Relaxed crystal structures

HfSnTe4 (Cmc21), relaxed in r2SCAN+rVV10:
{"group": "Cmc2_1", "cell": {"a": 4.059, "b": 16.397, "c": 11.436}, "sites": [["Hf", "4a", 0, 0.1497, 0], ["Sn", "4a", 0, 0.2758, 0.1881], ["Te", "4a", 0, 0.1096, 0.7384], ["Te", "4a", 0, 0.2275, 0.4307], ["Te", "4a", 0, 0.3991, 0.6821], ["Te", "4a", 0, 0.4816, 0.4741]]}

HfSiTe4 (C2/m), relaxed in r2SCAN+rVV10:
{"group": "C2/m", "cell": {"a": 13.078, "b": 8.229, "c": 7.247, "beta": 90.03}, "sites": [["Hf", "4g", 0, 0.2529, 0], ["Si", "4i", 0.2978, 0, 0.1597], ["Te", "4i", 0.1021, 0, 0.2147], ["Te", "4i", 0.1335, 0.5, 0.1661], ["Te", "8j", 0.3686, 0.2477, 0.3103]]}

HfSiTe4 (P21/m), relaxed in r2SCAN+rVV10:
{"group": "P2_1/m", "cell": {"a": 9.888, "b": 3.941, "c": 10.281, "beta": 109.9}, "sites": [["Hf", "2e", 0.8186, 0.25, 0.9401], ["Si", "2e", 0.6723, 0.75, 0.294], ["Te", "2e", 0.0618, 0.25, 0.1914], ["Te", "2e", 0.6672, 0.75, 0.0425], ["Te", "2e", 0.5746, 0.25, 0.6899], ["Te", "2e", 0.8162, 0.25, 0.4316]]}

BaHfTe4 (C2/m), relaxed in r2SCAN+rVV10:
{"group": "C2/m", "cell": {"a": 16.622, "b": 4.164, "c": 12.429, "beta": 112.99}, "sites": [["Hf", "4i", 0.3524, 0, 0.1671], ["Ba", "4i", 0.6351, 0, 0.3205], ["Te", "4i", 0.7176, 0, 0.0969], ["Te", "4i", 0.9703, 0, 0.1111], ["Te", "4i", 0.9582, 0, 0.3345], ["Te", "4i", 0.308, 0, 0.3861]]}

HfGeTe4 (C2/m), relaxed in r2SCAN+rVV10:
{"group": "C2/m", "cell": {"a": 13.312, "b": 8.234, "c": 7.221, "beta": 88.83}, "sites": [["Hf", "4g", 0, 0.2534, 0], ["Ge", "4i", 0.2913, 0, 0.16], ["Te", "4i", 0.0927, 0, 0.2212], ["Te", "4i", 0.1274, 0.5, 0.1724], ["Te", "8j", 0.3658, 0.2558, 0.3085]]}

HfMoAs4 (Cm), relaxed in r2SCAN+rVV10:
{"group": "Cm", "cell": {"a": 9.346, "b": 3.389, "c": 7.875, "beta": 119.11}, "sites": [["Hf", "2a", 0.156, 0, 0.195], ["Mo", "2a", 0.842, 0, 0.8006], ["As", "2a", 0.3945, 0, 0.0863], ["As", "2a", 0.5908, 0, 0.8859], ["As", "2a", 0.1474, 0, 0.5388], ["As", "2a", 0.8667, 0, 0.4847]]}

HfSnTe4 (Pmn21), relaxed in r2SCAN+rVV10:
{"group": "Pmn2_1", "cell": {"a": 4.036, "b": 8.793, "c": 11.428}, "sites": [["Hf", "2a", 0, 0.8111, 0], ["Sn", "2a", 0, 0.0433, 0.1898], ["Te", "2a", 0, 0.7401, 0.7366], ["Te", "2a", 0, 0.9573, 0.4324], ["Te", "2a", 0, 0.2864, 0.6804], ["Te", "2a", 0, 0.4313, 0.4683]]}

HfGeTe4 (Pmn21), relaxed in r2SCAN:
{"group": "Pmn2_1", "cell": {"a": 4.007, "b": 8.934, "c": 11.083}, "sites": [["Hf", "2a", 0, 0.8232, 0], ["Ge", "2a", 0, 0.0369, 0.1904], ["Te", "2a", 0, 0.7671, 0.7265], ["Te", "2a", 0, 0.9527, 0.4239], ["Te", "2a", 0, 0.2783, 0.6839], ["Te", "2a", 0, 0.4163, 0.4638]]}
